Relaxed structures: I-42d CuGaSe2(110) on Pnma CaTiO3(001)

2 cells of CuGaSe2(110) on 2 of CaTiO3(001), with [1-10] along [010]; the film is strained by −1.4% and −3.7% in the plane and +1.9% along its normal. The learned potential PET-MAD placed the film on the substrate, for up to three pairs of terminations. DFT then relaxed up to 6 Å on each side of the interface, with the rest of the substrate held and the rest of the film rigid, and the same atoms of each slab alone.

The interface (28 Ca, 24 Cu, 24 Ga, 84 O, 48 Se and 28 Ti atoms), relaxed in r2SCAN+rVV10:
236
Lattice="0 7.62 0 -10.8882 0 0 0 0 56" pbc="T T F"
O -9.116 0.066 6.868
O -3.672 0.066 6.868
O -9.116 3.748 6.868
O -3.672 3.748 6.868
O -5.629 5.718 7.342
O -0.185 5.718 7.342
Ca -8.003 5.718 7.567
Ca -2.559 5.718 7.567
Ca -7.963 1.909 7.778
O -5.611 1.907 7.806
Ca -2.519 1.909 7.778
O -0.167 1.907 7.806
Ti -10.605 3.86 7.795
Ti -5.161 3.86 7.795
Ti -10.604 7.574 7.794
Ti -5.16 7.574 7.794
O -7.079 4.017 8.875
O -1.635 4.017 8.875
O -7.079 7.417 8.876
O -1.635 7.417 8.876
O -9.838 4.062 9.423
O -4.394 4.062 9.423
O -9.837 7.368 9.421
O -4.393 7.368 9.421
O -8.315 1.905 10.053
O -2.871 1.905 10.053
Ti -8.095 0.005 10.429
Ti -2.651 0.005 10.429
Ti -8.095 3.811 10.43
Ti -2.651 3.811 10.43
Ca -5.654 5.717 10.446
Ca -0.21 5.717 10.446
Ca -10.644 1.906 10.504
Ca -5.2 1.906 10.504
O -8.051 5.715 10.844
O -2.607 5.715 10.844
O -6.59 0.312 11.578
O -1.146 0.312 11.578
O -6.591 3.498 11.578
O -1.147 3.498 11.578
O -9.309 0.304 12.015
O -3.865 0.304 12.015
O -9.309 3.506 12.015
O -3.865 3.506 12.015
O -10.789 5.715 12.729
O -5.345 5.715 12.729
Ti -5.444 0 13.137
Ti 0 0 13.137
Ca -7.941 1.905 13.093
Ca -2.497 1.905 13.093
Ti -5.444 3.81 13.137
Ti 0 3.81 13.137
Ca -8.391 5.715 13.181
Ca -2.947 5.715 13.181
O -5.543 1.905 13.545
O -0.099 1.905 13.545
O -7.024 4.114 14.259
O -1.579 4.114 14.259
O -7.024 7.316 14.259
O -1.579 7.316 14.259
O -9.746 4.114 14.696
O -4.302 4.114 14.696
O -9.746 7.316 14.696
O -4.302 7.316 14.696
O -8.265 1.905 15.41
O -2.821 1.905 15.41
Ti -8.166 0 15.818
Ti -2.722 0 15.818
Ti -8.166 3.81 15.818
Ti -2.722 3.81 15.818
Ca -5.669 5.715 15.774
Ca -0.225 5.715 15.774
Ca -10.663 1.905 15.862
Ca -5.219 1.905 15.862
O -8.067 5.715 16.226
O -2.623 5.715 16.226
O -6.587 0.304 16.94
O -1.143 0.304 16.94
O -6.587 3.506 16.94
O -1.143 3.506 16.94
O -9.309 0.304 17.377
O -3.865 0.304 17.377
O -9.309 3.506 17.377
O -3.865 3.506 17.377
O -10.789 5.715 18.091
O -5.345 5.715 18.091
Ti -5.444 0 18.499
Ti 0 0 18.499
Ca -7.941 1.905 18.455
Ca -2.497 1.905 18.455
Ti -5.444 3.81 18.499
Ti 0 3.81 18.499
Ca -8.391 5.715 18.543
Ca -2.947 5.715 18.543
O -5.543 1.905 18.907
O -0.099 1.905 18.907
O -7.029 4.105 19.57
O -1.577 4.108 19.588
O -7.022 7.323 19.578
O -1.584 7.323 19.581
O -9.724 4.07 20.082
O -4.285 4.076 20.093
O -4.275 7.345 20.082
O -9.733 7.367 20.093
O -8.202 1.906 20.838
O -2.802 1.903 20.824
Ca -5.679 5.714 21.045
Ca -0.248 5.715 21.041
Ti -2.718 0.008 21.191
Ca -10.64 1.889 21.173
Ca -5.247 1.921 21.181
Ti -8.154 3.815 21.187
Ti -2.754 3.827 21.224
Ti -8.187 7.596 21.219
O -8.081 5.715 21.521
O -2.614 5.714 21.553
O -6.391 0.076 22.097
O -0.97 0.148 22.103
O -6.407 3.734 22.087
O -0.957 3.657 22.113
O -9.005 0.222 22.923
O -3.61 0.246 22.916
O -9.045 3.579 22.908
O -3.574 3.574 22.928
O -10.645 5.704 23.384
O -5.162 5.724 23.467
Ti -5.415 0.021 23.604
Ti -10.852 3.799 23.599
O -5.551 1.908 23.678
Ti -5.493 3.808 23.686
Ti -0.039 7.607 23.685
O -10.883 1.901 23.789
Ca -8.141 5.728 23.932
Ca -2.716 5.705 23.944
Ca -7.943 1.917 24.236
Ca -2.445 1.897 24.219
O -6.887 3.958 24.827
O -1.435 7.468 24.826
O -1.284 3.945 24.986
O -6.729 7.504 24.995
Se -4.304 1.898 26.497
Cu -5.764 3.773 26.502
Se -4.319 5.706 26.536
Se -9.658 5.753 26.458
Cu -0.304 7.565 26.509
Ga -5.774 0.034 26.631
Se -9.821 1.94 26.58
Ga -0.32 3.992 26.622
Se -1.621 0.034 28.518
Cu -3.11 1.881 28.524
Se -7.07 3.848 28.523
Cu -8.548 5.7 28.541
Ga -8.501 1.93 28.586
Se -1.667 3.775 28.583
Ga -3.042 5.73 28.577
Se -7.118 7.588 28.602
Cu -5.785 0.027 30.568
Ga -0.324 0.006 30.555
Se -9.811 1.946 30.603
Se -4.347 1.896 30.555
Ga -5.766 3.819 30.554
Cu -0.35 3.827 30.561
Se -9.801 5.697 30.557
Se -4.363 5.759 30.589
Se -7.074 0.036 32.568
Cu -8.514 1.916 32.58
Ga -3.039 1.919 32.578
Se -7.078 3.798 32.588
Se -1.63 3.846 32.568
Ga -8.483 5.729 32.578
Cu -3.07 5.726 32.58
Se -1.634 7.608 32.588
Ga -5.76 0.013 34.595
Cu -0.348 0.013 34.59
Se -9.8 1.892 34.584
Se -4.353 1.941 34.604
Cu -5.792 3.823 34.59
Ga -0.316 3.823 34.595
Se -4.355 5.702 34.584
Se -9.797 5.752 34.604
Se -1.63 0.036 36.599
Ga -8.483 1.919 36.609
Cu -3.07 1.916 36.611
Se -7.074 3.846 36.599
Se -1.634 3.798 36.618
Cu -8.514 5.726 36.611
Ga -3.039 5.729 36.609
Se -7.078 7.608 36.618
Cu -5.792 0.013 38.621
Ga -0.316 0.013 38.625
Se -9.797 1.941 38.635
Se -4.355 1.892 38.614
Ga -5.76 3.823 38.625
Cu -0.348 3.823 38.621
Se -9.8 5.702 38.614
Se -4.353 5.752 38.635
Se -7.074 0.036 40.629
Cu -8.514 1.916 40.641
Ga -3.039 1.919 40.639
Se -7.078 3.798 40.648
Se -1.63 3.846 40.629
Ga -8.483 5.729 40.639
Cu -3.07 5.726 40.641
Se -1.634 7.608 40.648
Se -9.8 1.892 42.645
Se -4.355 5.702 42.645
Ga -5.76 0.013 42.656
Cu -0.348 0.013 42.651
Se -4.353 1.941 42.665
Cu -5.792 3.823 42.651
Ga -0.316 3.823 42.656
Se -9.797 5.752 42.665
Se -7.081 0.009 44.708
Se -1.602 0.034 44.656
Ga -8.49 1.948 44.66
Cu -3.056 1.912 44.659
Se -7.046 3.844 44.656
Se -1.637 3.819 44.708
Cu -8.5 5.722 44.659
Ga -3.046 5.757 44.66
Se -4.372 1.793 46.647
Se -9.862 1.998 46.632
Se -9.816 5.603 46.647
Se -4.418 5.808 46.632
Ga -5.69 3.778 46.678
Ga -0.246 7.588 46.678
Cu -0.629 3.807 46.928
Cu -6.073 7.616 46.928
Cu -8.054 1.849 48.071
Ga -2.527 2.064 48.131
Cu -2.61 5.658 48.071
Ga -7.972 5.874 48.131
Se -1.484 0.018 48.722
Se -6.928 3.828 48.722
Se -7.017 0.079 49.12
Se -1.573 3.889 49.12

The strained slab of I-42d CuGaSe2(110) alone (24 Cu, 24 Ga and 48 Se atoms), relaxed in r2SCAN+rVV10:
96
Lattice="0 7.62 0 -10.8882 0 0 0 0 38.4" pbc="T T F"
Se -4.294 1.974 7.693
Se -9.739 5.784 7.693
Se -9.67 1.91 8.086
Se -4.225 5.72 8.086
Ga -5.254 0.152 8.691
Cu -5.327 3.737 8.74
Ga -10.698 3.962 8.691
Cu -10.771 7.547 8.74
Cu -3.341 1.885 9.873
Cu -8.785 5.695 9.873
Ga -8.423 1.862 10.132
Ga -2.979 5.671 10.132
Se -1.693 0.083 10.178
Se -1.656 3.678 10.173
Se -7.137 3.893 10.178
Se -7.1 7.488 10.173
Se -4.355 1.904 12.101
Se -9.799 5.714 12.101
Ga -0.322 0.033 12.159
Se -9.766 1.932 12.161
Ga -5.766 3.843 12.159
Cu -0.327 3.808 12.155
Se -4.322 5.742 12.161
Cu -5.771 7.618 12.155
Se -7.073 0.025 14.152
Cu -8.513 1.905 14.164
Ga -3.037 1.907 14.162
Se -7.077 3.786 14.171
Se -1.629 3.835 14.152
Ga -8.482 5.718 14.162
Cu -3.068 5.715 14.164
Se -1.633 7.596 14.171
Ga -5.758 0.002 16.178
Cu -0.347 0.002 16.174
Se -9.798 1.881 16.168
Se -4.351 1.93 16.188
Cu -5.791 3.812 16.174
Ga -0.314 3.812 16.178
Se -9.795 5.74 16.188
Se -4.354 5.691 16.168
Se -1.629 0.025 18.183
Ga -8.482 1.907 18.192
Cu -3.068 1.905 18.194
Se -7.073 3.835 18.183
Se -1.633 3.786 18.202
Cu -8.513 5.715 18.194
Ga -3.037 5.718 18.192
Se -7.077 7.596 18.202
Cu -5.791 0.002 20.205
Ga -0.314 0.002 20.209
Se -9.795 1.93 20.218
Se -4.354 1.881 20.198
Ga -5.758 3.812 20.209
Cu -0.347 3.812 20.205
Se -9.798 5.691 20.198
Se -4.351 5.74 20.218
Se -7.073 0.025 22.213
Cu -8.513 1.905 22.225
Ga -3.037 1.907 22.223
Se -7.077 3.786 22.232
Se -1.629 3.835 22.213
Ga -8.482 5.718 22.223
Cu -3.068 5.715 22.225
Se -1.633 7.596 22.232
Ga -5.758 0.002 24.239
Cu -0.347 0.002 24.235
Se -9.798 1.881 24.228
Se -4.351 1.93 24.249
Cu -5.791 3.812 24.235
Ga -0.314 3.812 24.239
Se -9.795 5.74 24.249
Se -4.354 5.691 24.228
Se -1.6 0.022 26.24
Ga -8.489 1.936 26.244
Cu -3.055 1.901 26.243
Se -7.045 3.832 26.24
Cu -8.499 5.711 26.243
Ga -3.045 5.746 26.244
Se -1.636 3.808 26.292
Se -7.08 7.618 26.292
Se -4.371 1.782 28.231
Se -9.861 1.987 28.215
Se -9.815 5.591 28.231
Se -4.416 5.797 28.215
Ga -5.689 3.767 28.262
Ga -0.245 7.577 28.262
Cu -0.628 3.795 28.512
Cu -6.072 7.605 28.512
Cu -8.053 1.837 29.654
Ga -2.526 2.053 29.715
Cu -2.609 5.647 29.654
Ga -7.97 5.863 29.715
Se -1.483 0.007 30.305
Se -6.927 3.817 30.305
Se -7.015 0.068 30.703
Se -1.571 3.878 30.703
